Relaxed structures from a DFT study of Y(EtCp)3 adsorbed on hydroxylated α-Al2O3(0001), with 15.3 bridging OH per nm²

They can include metastable forms and reference structures, such as a clean host or a free molecule. Learned potentials proposed many of the starting structures, and made any amorphous part.

A slab (Al49C21H48O84Y), relaxed in r2SCAN+rVV10 with the first 35 atoms held:
203
Lattice="12.5758 0 0 -6.2879 10.891 0 0 0 31" pbc="T T F"
Al 0.001 0 5
Al 8.085 1.556 5
Al 3.594 3.112 5
Al -0.897 4.668 5
Al 7.187 6.224 5
Al 2.696 7.78 5
Al -1.796 9.335 5
O 11.002 0.59 5.137
O 1.299 1.069 5.137
O 3.871 1.453 5.137
O 6.511 2.146 5.137
O 9.383 2.625 5.137
O -0.621 3.009 5.137
O 2.019 3.702 5.137
O 4.892 4.181 5.137
O 7.464 4.565 5.137
O -2.472 5.258 5.137
O 0.401 5.737 5.137
O 2.972 6.121 5.137
O 5.612 6.814 5.137
O -4.091 7.293 5.137
O -1.519 7.677 5.137
O 1.121 8.369 5.137
O 3.994 8.848 5.137
O 6.565 9.233 5.137
O -3.37 9.925 5.137
O -0.498 10.404 5.137
O 2.074 10.789 5.137
Al 5.391 1.038 6.002
Al 0.899 2.594 6.002
Al 8.984 4.149 6.002
Al 4.492 5.705 6.002
Al 0.001 7.261 6.002
Al -4.49 8.817 6.002
Al 3.594 10.373 6.002
Al 2.696 0.52 6.28
Al 10.78 2.075 6.281
Al 6.289 3.631 6.281
Al 1.797 5.187 6.281
Al -2.694 6.742 6.281
Al 5.391 8.299 6.281
Al 0.899 9.855 6.281
O 4.276 0.066 7.28
O 6.789 0.56 7.277
O 9.598 0.933 7.279
O -0.217 1.623 7.279
O 2.297 2.117 7.277
O 5.107 2.49 7.277
O 7.869 3.178 7.281
O 10.382 3.671 7.279
O 0.614 4.046 7.28
O 3.377 4.734 7.28
O 5.891 5.228 7.278
O 8.7 5.601 7.279
O -1.114 6.289 7.282
O 1.399 6.782 7.279
O 4.208 7.157 7.279
O 6.971 7.845 7.281
O -3.092 8.338 7.278
O -0.283 8.712 7.279
O 2.479 9.401 7.28
O 4.993 9.895 7.278
O -4.774 10.268 7.278
Al 0.002 0.001 8.147
Al 3.595 3.112 8.149
Al 2.695 7.779 8.149
Al 8.086 1.555 8.153
Al -0.898 4.667 8.154
Al 7.189 6.222 8.151
Al -1.795 9.335 8.151
Al 5.389 1.04 8.61
Al 0.895 2.598 8.611
Al 8.981 4.15 8.613
Al 4.49 5.708 8.611
Al -0.003 7.261 8.613
Al -4.492 8.817 8.61
Al 3.591 10.376 8.611
O 8.357 0.12 9.461
O 11.188 0.479 9.468
O 1.114 0.966 9.459
O 3.87 1.679 9.458
O 6.694 2.035 9.468
O 9.196 2.52 9.467
O -0.623 3.233 9.467
O 2.203 3.594 9.467
O 4.705 4.078 9.466
O 7.462 4.79 9.462
O -2.288 5.147 9.47
O 0.214 5.633 9.47
O 2.972 6.346 9.466
O 5.796 6.705 9.469
O 8.299 7.189 9.469
O -1.521 7.901 9.467
O 1.304 8.257 9.468
O 3.809 8.746 9.466
O 6.567 9.457 9.465
O -3.186 9.814 9.466
O -0.684 10.3 9.465
Al 2.7 0.521 10.379
Al 10.778 2.075 10.395
Al 6.289 3.63 10.387
Al 1.797 5.187 10.389
Al -2.693 6.741 10.392
Al 5.393 8.301 10.386
Al 0.896 9.854 10.387
Al -0.014 0.024 10.713
Al 8.062 1.578 10.726
Al 3.571 3.134 10.719
Al -0.92 4.687 10.728
Al 7.165 6.244 10.721
Al 2.674 7.799 10.718
Al -1.819 9.355 10.723
O 6.938 0.445 11.612
H 4.824 0.604 11.645
O 9.605 1.101 11.56
O -0.41 1.546 11.623
O 2.445 2.002 11.597
H 0.336 2.17 11.635
O 5.11 2.656 11.567
O 7.657 3.1 11.628
O -2.05 3.557 11.607
O 0.624 4.214 11.572
O 3.174 4.655 11.632
O 6.034 5.115 11.6
H 3.932 5.265 11.643
O 8.703 5.768 11.571
O -1.323 6.209 11.632
O 1.554 6.671 11.616
O 4.216 7.332 11.571
O 6.768 7.767 11.634
O -2.948 8.227 11.61
H 7.528 8.374 11.638
O -0.277 8.881 11.573
O 2.28 9.328 11.613
O 5.152 9.785 11.613
H 3.022 9.957 11.588
O -4.763 10.444 11.567
O -2.217 10.88 11.622
H 8.414 3.711 11.655
H -0.573 6.827 11.659
H 2.836 1.733 12.431
H 6.419 4.831 12.432
H 1.956 6.376 12.437
H 5.562 9.498 12.434
H 7.321 0.187 12.455
H 9.755 1.271 12.492
H 5.275 2.892 12.479
H -1.712 3.276 12.46
H 0.783 4.47 12.48
H 8.876 6.015 12.479
H 4.377 7.592 12.478
H -2.572 7.957 12.452
H -0.123 9.158 12.476
H -4.589 10.757 12.455
H 3.166 9.919 13.646
H 11.556 0.706 13.743
H -4.895 9.271 13.828
H 1.072 1.211 13.959
H 3.558 0.764 14.148
H 4.337 5.74 14.075
H 5.874 6.566 14.112
H 6.2 4.083 14.253
H 3.186 2.49 14.387
C 3.478 10.502 14.502
C 10.879 0.491 14.56
C 5.186 5.967 14.728
C 3.05 1.484 14.797
C 1.559 1.148 14.938
C -4.939 9.439 14.897
C 5.883 4.665 15.123
H 2.714 7.503 15.244
H 1.087 1.918 15.556
C -4.931 10.692 15.559
H 5.217 4.038 15.719
H 6.778 4.855 15.718
H 7.709 7.354 15.673
C 2.814 10.565 15.745
H 3.544 1.45 15.77
C 10.91 1.057 15.854
C 4.695 6.737 15.925
C 7.678 8.414 15.876
C 3.454 7.426 16.029
H 1.927 10.012 16.016
H -0.95 1.78 16.216
Y 5.241 9.388 16.168
C 9.812 0.544 16.597
C -4.955 10.428 16.946
C -4.913 9.024 17.145
C 5.334 6.846 17.18
C 3.342 7.954 17.333
H 6.295 6.431 17.438
H 1.351 0.29 17.724
H 2.503 8.503 17.732
C 9.463 0.888 18.015
C 4.518 7.612 18.039
H 9.143 1.934 18.075
H -4.894 8.518 18.099
H 8.604 0.287 18.326
H 11.488 1.276 18.709
C 10.625 0.668 18.984
H 4.653 10.508 18.986
H 4.729 7.841 19.075
H 10.35 0.921 20.009

A slab (Al49C21H48O84Y), relaxed in r2SCAN+rVV10 with the first 35 atoms held:
203
Lattice="12.5758 0 0 -6.2879 10.891 0 0 0 31" pbc="T T F"
Al 0.001 0 5
Al 8.085 1.556 5
Al 3.594 3.112 5
Al -0.897 4.668 5
Al 7.187 6.224 5
Al 2.696 7.78 5
Al -1.796 9.335 5
O 11.002 0.59 5.137
O 1.299 1.069 5.137
O 3.871 1.453 5.137
O 6.511 2.146 5.137
O 9.383 2.625 5.137
O -0.621 3.009 5.137
O 2.019 3.702 5.137
O 4.892 4.181 5.137
O 7.464 4.565 5.137
O -2.472 5.258 5.137
O 0.401 5.737 5.137
O 2.972 6.121 5.137
O 5.612 6.814 5.137
O -4.091 7.293 5.137
O -1.519 7.677 5.137
O 1.121 8.369 5.137
O 3.994 8.848 5.137
O 6.565 9.233 5.137
O -3.37 9.925 5.137
O -0.498 10.404 5.137
O 2.074 10.789 5.137
Al 5.391 1.038 6.002
Al 0.899 2.594 6.002
Al 8.984 4.149 6.002
Al 4.492 5.705 6.002
Al 0.001 7.261 6.002
Al -4.49 8.817 6.002
Al 3.594 10.373 6.002
Al 2.696 0.52 6.28
Al 10.78 2.075 6.28
Al 6.289 3.631 6.281
Al 1.797 5.187 6.281
Al -2.694 6.742 6.281
Al 5.39 8.298 6.281
Al 0.899 9.854 6.281
O 4.277 0.067 7.278
O 6.79 0.56 7.278
O 9.598 0.933 7.28
O -0.217 1.622 7.279
O 2.298 2.116 7.277
O 5.107 2.49 7.28
O 7.869 3.178 7.282
O 10.382 3.671 7.279
O 0.615 4.045 7.279
O 3.377 4.733 7.282
O 5.891 5.227 7.279
O 8.7 5.6 7.28
O -1.114 6.288 7.281
O 1.399 6.783 7.279
O 4.208 7.157 7.28
O 6.971 7.843 7.279
O -3.092 8.337 7.276
O -0.283 8.712 7.278
O 2.479 9.401 7.282
O 4.991 9.895 7.277
O -4.774 10.268 7.275
Al -1.795 9.335 8.148
Al -6.286 10.889 8.145
Al 8.086 1.555 8.152
Al 3.595 3.111 8.154
Al -0.897 4.667 8.151
Al 7.188 6.222 8.152
Al 2.696 7.777 8.153
Al 5.387 1.039 8.611
Al 0.897 2.595 8.61
Al 8.98 4.151 8.612
Al 4.489 5.705 8.613
Al -0.002 7.262 8.613
Al -4.492 8.817 8.609
Al 3.591 10.373 8.611
O 8.362 0.122 9.468
O 11.184 0.479 9.469
O 1.112 0.963 9.456
O 3.869 1.678 9.463
O 6.695 2.034 9.47
O 9.197 2.522 9.469
O -0.621 3.234 9.463
O 2.203 3.591 9.469
O 4.705 4.077 9.469
O 7.462 4.787 9.467
O -2.287 5.146 9.469
O 0.215 5.634 9.469
O 2.97 6.345 9.465
O 5.798 6.701 9.47
O 8.298 7.187 9.468
O -1.521 7.898 9.461
O 1.305 8.257 9.471
O 3.808 8.745 9.469
O 6.56 9.453 9.452
O -3.181 9.813 9.455
O -0.682 10.3 9.461
Al 2.699 0.516 10.385
Al 10.78 2.075 10.382
Al 6.287 3.628 10.389
Al 1.8 5.187 10.39
Al -2.692 6.742 10.387
Al 5.393 8.298 10.384
Al 0.896 9.851 10.387
Al -0.011 0.021 10.708
Al 8.062 1.574 10.724
Al 3.569 3.128 10.729
Al -0.918 4.692 10.723
Al 7.166 6.241 10.725
Al 2.676 7.801 10.726
Al -1.82 9.355 10.715
O -4.755 10.428 11.528
O 6.935 0.443 11.611
O 9.603 1.105 11.585
O -0.413 1.549 11.615
O 2.434 1.999 11.599
H 0.345 2.161 11.622
O 5.113 2.655 11.568
O 7.663 3.096 11.634
O -2.039 3.554 11.615
H 8.414 3.713 11.649
O 0.621 4.216 11.574
O 3.171 4.652 11.63
O 6.042 5.112 11.617
O 8.709 5.762 11.568
O -1.324 6.21 11.633
O 1.556 6.67 11.62
O 4.222 7.327 11.564
O 6.774 7.769 11.632
O -2.951 8.226 11.601
H 7.537 8.375 11.62
O -0.282 8.879 11.563
O 2.275 9.327 11.628
O 5.159 9.785 11.61
H 3.02 9.951 11.641
O -2.219 10.874 11.624
H 4.819 0.601 11.653
H 3.926 5.264 11.65
H -0.577 6.832 11.661
H 7.321 0.149 12.439
H -1.62 3.263 12.429
H 6.44 4.817 12.439
H 1.957 6.388 12.445
H -2.584 7.962 12.447
H 5.591 9.486 12.413
H 9.737 1.437 12.474
H 2.757 1.711 12.456
H 5.274 2.899 12.479
H 0.787 4.489 12.476
H 8.9 6.007 12.473
H 4.38 7.526 12.487
H -0.146 9.164 12.467
H -4.557 10.567 12.457
H 0.114 0.723 13.588
H 4.084 9.221 13.731
H 6.905 8.976 13.86
H 0.946 8.767 14.04
H 8.451 0.064 14.299
H -3.993 7.307 14.302
C 0.624 0.249 14.419
H -0.181 10.107 14.413
H 10.059 3.567 14.501
H 10.877 2.004 14.616
C -5.398 9.755 14.559
H -2.518 8.126 14.826
C 3.999 8.977 14.781
C 0.646 9.498 14.795
C 10.229 2.707 15.155
C -3.353 7.508 15.166
H 5.606 7.481 15.164
C 1.852 10.367 15.171
H 9.263 2.224 15.314
C 1.203 0.909 15.528
H -2.954 6.559 15.529
C 4.776 8.067 15.53
C 2.999 9.521 15.631
H 1.198 1.975 15.696
H 0.283 8.949 15.665
C -4.696 9.548 15.766
H 7.841 0.191 15.944
H -0.749 3.613 16.288
C -4.152 8.235 16.252
C -4.505 10.823 16.364
C -1.711 3.131 16.481
Y 5.418 10.456 16.497
H 7.618 7.574 16.593
H 10.231 3.895 16.945
C 4.281 8.068 16.857
C 3.172 8.946 16.906
H -3.516 8.412 17.124
H 2.315 0.114 17.288
C 11.07 2.002 17.45
H 9.037 1.094 17.625
H 4.652 7.467 17.676
H 2.566 9.155 17.774
C 10.077 1.095 17.916
H 0.638 2.188 17.984
C -0.306 1.682 18.12
C 10.674 0.225 18.853
C 12.041 0.572 18.96
H 3.891 10.326 19.398
H 0.192 0.104 19.609

A slab (Al49C21H48O84Y), relaxed in r2SCAN+rVV10 with the first 35 atoms held:
203
Lattice="12.5758 0 0 -6.2879 10.891 0 0 0 31" pbc="T T F"
Al 0.001 0 5
Al 8.085 1.556 5
Al 3.594 3.112 5
Al -0.897 4.668 5
Al 7.187 6.224 5
Al 2.696 7.78 5
Al -1.796 9.335 5
O 11.002 0.59 5.137
O 1.299 1.069 5.137
O 3.871 1.453 5.137
O 6.511 2.146 5.137
O 9.383 2.625 5.137
O -0.621 3.009 5.137
O 2.019 3.702 5.137
O 4.892 4.181 5.137
O 7.464 4.565 5.137
O -2.472 5.258 5.137
O 0.401 5.737 5.137
O 2.972 6.121 5.137
O 5.612 6.814 5.137
O -4.091 7.293 5.137
O -1.519 7.677 5.137
O 1.121 8.369 5.137
O 3.994 8.848 5.137
O 6.565 9.233 5.137
O -3.37 9.925 5.137
O -0.498 10.404 5.137
O 2.074 10.789 5.137
Al 5.391 1.038 6.002
Al 0.899 2.594 6.002
Al 8.984 4.149 6.002
Al 4.492 5.705 6.002
Al 0.001 7.261 6.002
Al -4.49 8.817 6.002
Al 3.594 10.373 6.002
Al 2.696 0.519 6.281
Al 10.78 2.075 6.28
Al 6.288 3.631 6.281
Al 1.797 5.187 6.281
Al -2.695 6.743 6.281
Al 5.39 8.298 6.281
Al 0.899 9.854 6.28
O 4.275 0.066 7.28
O 6.789 0.559 7.278
O 9.597 0.933 7.277
O -0.216 1.622 7.28
O 2.297 2.115 7.279
O 5.106 2.489 7.28
O 7.868 3.177 7.281
O 10.382 3.671 7.278
O 0.615 4.045 7.279
O 3.377 4.733 7.282
O 5.89 5.226 7.279
O 8.699 5.6 7.279
O -1.115 6.289 7.28
O 1.399 6.782 7.279
O 4.208 7.155 7.279
O 6.97 7.844 7.28
O -3.093 8.338 7.277
O -0.284 8.712 7.279
O 2.478 9.4 7.28
O 4.991 9.894 7.277
O -4.775 10.268 7.278
Al 8.086 1.554 8.148
Al -0.897 4.667 8.15
Al -1.797 9.334 8.149
Al -6.287 10.889 8.149
Al 3.595 3.11 8.154
Al 7.187 6.223 8.152
Al 2.697 7.778 8.152
Al 5.386 1.039 8.611
Al 0.897 2.594 8.611
Al 8.979 4.151 8.611
Al 4.489 5.705 8.614
Al -0.003 7.262 8.611
Al -4.495 8.818 8.612
Al 3.592 10.372 8.61
O 8.361 0.12 9.462
O 11.186 0.482 9.463
O 1.112 0.964 9.467
O 3.868 1.677 9.465
O 6.694 2.033 9.469
O 9.196 2.518 9.463
O -0.622 3.234 9.464
O 2.202 3.589 9.47
O 4.705 4.075 9.469
O 7.462 4.788 9.467
O -2.29 5.147 9.468
O 0.214 5.633 9.467
O 2.97 6.343 9.466
O 5.795 6.701 9.468
O 8.298 7.188 9.466
O -1.522 7.9 9.463
O 1.303 8.256 9.469
O 3.805 8.741 9.465
O 6.561 9.456 9.459
O -3.187 9.813 9.466
O -0.685 10.299 9.463
Al 2.695 0.518 10.388
Al 10.781 2.074 10.382
Al 6.288 3.629 10.392
Al 1.798 5.185 10.388
Al -2.697 6.742 10.387
Al 5.391 8.296 10.394
Al 0.897 9.851 10.381
Al 12.556 0.017 10.718
Al 8.063 1.574 10.716
Al 3.571 3.132 10.727
Al -0.921 4.689 10.72
Al 7.162 6.244 10.723
Al 2.673 7.798 10.725
Al -1.819 9.356 10.719
O 6.938 0.441 11.607
H 4.818 0.609 11.637
O 9.605 1.1 11.569
O -0.42 1.544 11.626
O 2.443 2 11.611
H 0.335 2.159 11.643
O 5.113 2.652 11.572
O 7.665 3.094 11.629
O 10.521 3.556 11.596
O 0.619 4.215 11.572
O 3.168 4.654 11.63
O 6.037 5.109 11.607
O 8.703 5.772 11.577
O -1.321 6.212 11.625
O 1.547 6.669 11.616
H -0.57 6.831 11.634
O 4.211 7.327 11.577
O 6.759 7.763 11.626
O -2.941 8.225 11.613
O -0.276 8.88 11.567
O 2.277 9.329 11.623
O 5.131 9.783 11.584
H 3.036 9.939 11.601
O -4.768 10.431 11.561
O -2.219 10.88 11.623
H 8.416 3.712 11.65
H 3.92 5.269 11.656
H 7.503 8.387 11.657
H 7.329 0.132 12.427
H 2.829 1.711 12.442
H -1.68 3.286 12.437
H 6.41 4.837 12.449
H 1.946 6.388 12.444
H -2.54 7.946 12.44
H 9.762 1.359 12.477
H 5.285 2.893 12.483
H 0.793 4.5 12.469
H 8.847 6.075 12.473
H 4.384 7.585 12.483
H -0.133 9.153 12.474
H 5.433 9.547 12.465
H -4.592 10.624 12.481
H 7.819 1.744 13.743
H 3.461 10.164 13.743
H 12.11 0.544 13.769
H -0.586 3.869 14.023
H -0.237 6.333 13.972
H -0.936 10.764 13.956
H 1.371 9.761 14.233
H -2.065 4.731 14.418
H -1.038 9.075 14.482
C 4.142 10.213 14.581
C 5.403 10.868 14.593
C 7.822 1.672 14.824
C -1.061 4.496 14.788
C -0.703 10.076 14.773
C -0.259 5.796 14.923
C 0.793 10.078 15.11
H 0.766 5.583 15.239
H 8.157 3.801 15.385
C 7.531 0.527 15.604
H -1.291 10.382 15.641
C 7.966 2.783 15.696
H -0.707 6.444 15.679
C 3.952 9.617 15.845
H 0.663 2.42 15.881
H 0.975 9.324 15.881
C 5.994 10.628 15.854
C -1.124 3.72 16.068
H 3.099 9.028 16.146
H 0.668 0.097 16.187
Y 10.126 1.357 16.239
C -0.174 2.752 16.478
C 5.098 9.88 16.642
C 7.557 0.93 16.96
C 7.797 2.327 17.016
C -2.03 3.897 17.139
H 9.702 4.571 17.142
H 7.351 0.285 17.805
C -0.508 2.312 17.774
H 7.848 2.925 17.913
H 5.404 8.326 18.075
C 5.316 9.418 18.052
C -1.669 3.018 18.181
H 0.03 1.581 18.36
H 6.272 9.809 18.412
H 3.232 9.447 18.672
H 10.398 0.047 19.04
C 4.194 9.845 18.998
H 10.408 2.925 19.136
H 4.371 9.498 20.018

A slab (Al49C21H48O84Y), relaxed in r2SCAN+rVV10 with the first 35 atoms held:
203
Lattice="12.5758 0 0 -6.2879 10.891 0 0 0 31" pbc="T T F"
Al 0.001 0 5
Al 8.085 1.556 5
Al 3.594 3.112 5
Al -0.897 4.668 5
Al 7.187 6.224 5
Al 2.696 7.78 5
Al -1.796 9.335 5
O 11.002 0.59 5.137
O 1.299 1.069 5.137
O 3.871 1.453 5.137
O 6.511 2.146 5.137
O 9.383 2.625 5.137
O -0.621 3.009 5.137
O 2.019 3.702 5.137
O 4.892 4.181 5.137
O 7.464 4.565 5.137
O -2.472 5.258 5.137
O 0.401 5.737 5.137
O 2.972 6.121 5.137
O 5.612 6.814 5.137
O -4.091 7.293 5.137
O -1.519 7.677 5.137
O 1.121 8.369 5.137
O 3.994 8.848 5.137
O 6.565 9.233 5.137
O -3.37 9.925 5.137
O -0.498 10.404 5.137
O 2.074 10.789 5.137
Al 5.391 1.038 6.002
Al 0.899 2.594 6.002
Al 8.984 4.149 6.002
Al 4.492 5.705 6.002
Al 0.001 7.261 6.002
Al -4.49 8.817 6.002
Al 3.594 10.373 6.002
Al 2.696 0.52 6.281
Al 10.778 2.073 6.28
Al 6.289 3.631 6.28
Al 1.798 5.187 6.281
Al -2.694 6.743 6.282
Al 5.39 8.299 6.281
Al 0.898 9.854 6.281
O 4.271 0.066 7.278
O 6.785 0.558 7.274
O 9.596 0.932 7.275
O -0.216 1.623 7.282
O 2.295 2.116 7.28
O 5.103 2.49 7.274
O 7.87 3.18 7.276
O 10.384 3.67 7.28
O 0.614 4.044 7.284
O 3.377 4.733 7.28
O 5.894 5.23 7.278
O 8.704 5.603 7.278
O -1.111 6.286 7.286
O 1.399 6.779 7.282
O 4.209 7.156 7.278
O 6.972 7.848 7.283
O -3.091 8.341 7.281
O -0.284 8.708 7.279
O 2.477 9.397 7.278
O 4.992 9.892 7.277
O -4.776 10.271 7.283
Al 8.082 1.554 8.15
Al 3.595 3.112 8.149
Al -1.793 9.337 8.149
Al -0.898 4.663 8.153
Al 7.194 6.227 8.152
Al 2.696 7.778 8.152
Al 6.284 10.89 8.151
Al 5.386 1.037 8.607
Al 0.895 2.594 8.609
Al 8.984 4.149 8.607
Al 4.498 5.711 8.609
Al -0.001 7.256 8.616
Al -4.492 8.824 8.618
Al 3.582 10.371 8.612
O 6.692 2.051 9.444
O 8.349 0.114 9.45
O 11.183 0.476 9.459
O 1.105 0.976 9.479
O 3.872 1.676 9.463
O 9.188 2.516 9.455
O -0.623 3.221 9.481
O 2.207 3.587 9.472
O 4.718 4.079 9.458
O 7.474 4.801 9.458
O -2.282 5.143 9.468
O 0.224 5.618 9.482
O 2.977 6.343 9.461
O 5.802 6.709 9.469
O 8.306 7.194 9.471
O -1.52 7.891 9.471
O 1.298 8.249 9.474
O 3.805 8.741 9.462
O 6.568 9.463 9.474
O -3.195 9.82 9.483
O -0.699 10.29 9.453
Al 2.685 0.536 10.405
Al 10.739 2.055 10.388
Al 6.315 3.648 10.373
Al 1.827 5.178 10.372
Al -2.688 6.732 10.397
Al 5.387 8.302 10.395
Al 0.888 9.856 10.401
Al 12.545 0.026 10.719
Al 8.043 1.561 10.724
Al 3.637 3.109 10.719
Al -0.915 4.669 10.721
Al 7.171 6.261 10.725
Al 2.668 7.801 10.723
Al -1.818 9.337 10.714
H 5.999 0.785 11.536
O 9.574 1.081 11.537
O 4.104 0.005 11.559
O 6.909 0.443 11.575
O 5.178 2.663 11.554
O 7.679 3.111 11.611
O 10.505 3.556 11.587
H 8.453 3.701 11.615
O 0.634 4.143 11.612
O 3.192 4.634 11.618
O 6.047 5.125 11.604
H 3.937 5.26 11.646
O 8.707 5.774 11.575
O -1.302 6.185 11.638
O 1.56 6.633 11.616
O 4.21 7.322 11.568
O 6.76 7.775 11.636
O -2.932 8.211 11.627
O -0.288 8.888 11.593
O 2.257 9.319 11.615
O 5.127 9.786 11.598
O -4.794 10.498 11.627
O -0.497 1.52 11.65
O 2.537 2.003 11.66
H 0.091 2.279 11.719
H 1.738 2.535 11.748
H -0.561 6.814 11.673
H 7.505 8.396 11.688
H 2.993 9.954 11.65
H 6.441 4.834 12.43
H 1.989 6.366 12.433
H -2.517 7.934 12.448
H -0.115 9.297 12.445
H 1.572 0.063 12.468
H 3.921 0.062 12.498
H 9.729 1.185 12.478
H 5.266 2.96 12.459
H -1.838 3.291 12.479
H 0.743 4.539 12.48
H 8.864 6.053 12.477
H 4.386 7.576 12.474
H 5.486 9.53 12.45
H 5.988 0.738 13.541
H 1.912 10.692 13.699
H 8.278 2.449 13.886
H 3.095 8.585 13.923
H 3.581 2.503 13.962
H 6.029 3.278 14.221
C 5.525 0.414 14.462
C 8.623 0.352 14.527
H 4.831 4.552 14.501
C 8.656 1.76 14.633
H 4.71 8.838 14.602
C 3.707 8.459 14.82
H 0.128 9.281 14.753
C 4.1 2.534 14.927
C 5.205 3.594 14.871
H 3.787 7.393 15.047
C -0.52 10.072 15.107
C 4.623 1.165 15.26
H 3.355 2.828 15.67
C 2.924 10.692 15.69
C 9.299 2.091 15.853
H 5.633 3.77 15.865
C 3.095 9.229 15.992
H 9.506 3.089 16.213
H 2.13 8.766 16.238
C -1.265 10.056 16.311
C 4.308 0.38 16.39
C 9.646 0.885 16.497
Y 6.986 1.01 16.58
H 3.719 9.118 16.883
H -1.319 9.239 17.016
H 3.635 0.669 17.183
H 10.156 0.788 17.445
H 6.685 3.964 18.096
C 6.766 2.94 18.434
H 4.637 2.297 18.578
C 5.684 2.059 18.692
H 8.956 2.668 18.672
C 7.958 2.268 18.76
H 0.305 8.978 18.762
H -1.777 10.428 19.078
C 6.205 0.832 19.159
C 7.622 0.963 19.175
H 8.323 0.207 19.503
C -0.096 9.25 19.742
C -0.874 10.56 19.681
H -0.732 8.433 20.083
H 0.746 9.323 20.433
H -1.228 10.803 20.69

The free adsorbate (C21H27Y), relaxed in r2SCAN+rVV10:
49
C21H27Y
Y -0.307 -0.141 0.07
C -0.184 -2.665 1.077
C -0.94 -2.749 -0.114
C -0.558 -3.455 -1.385
C 0.209 -4.753 -1.151
C -2.155 -2.051 0.114
C -2.13 -1.517 1.418
C -0.899 -1.889 2.012
H 0.791 -3.099 1.236
H 0.05 -2.804 -2.029
H -1.469 -3.661 -1.955
H 0.433 -5.252 -2.095
H 1.156 -4.567 -0.641
H -0.372 -5.436 -0.528
H -2.959 -1.958 -0.601
H -2.919 -0.951 1.892
H -0.586 -1.666 3.023
C 2.07 0.068 -1.196
C 2.075 1.244 -0.412
C 2.254 2.644 -0.908
C 3.709 2.917 -1.303
C 2.074 0.841 0.943
C 2.136 -0.573 0.996
C 2.129 -1.053 -0.328
H 2.093 0.034 -2.278
H 1.608 2.841 -1.768
H 1.959 3.349 -0.127
H 3.835 3.944 -1.65
H 4.375 2.756 -0.454
H 4.025 2.245 -2.102
H 2.101 1.511 1.793
H 2.174 -1.171 1.894
H 2.171 -2.088 -0.634
C -0.955 2.369 -0.48
C -2.058 1.896 0.282
C -2.426 2.335 1.668
C -1.293 2.13 2.674
C -2.738 0.949 -0.509
C -2.047 0.8 -1.731
C -0.953 1.699 -1.721
H -0.259 3.132 -0.168
H -2.709 3.393 1.661
H -3.312 1.783 1.993
H -0.402 2.688 2.38
H -1.019 1.07 2.747
H -1.577 2.454 3.677
H -3.618 0.404 -0.205
H -2.331 0.154 -2.55
H -0.253 1.851 -2.529
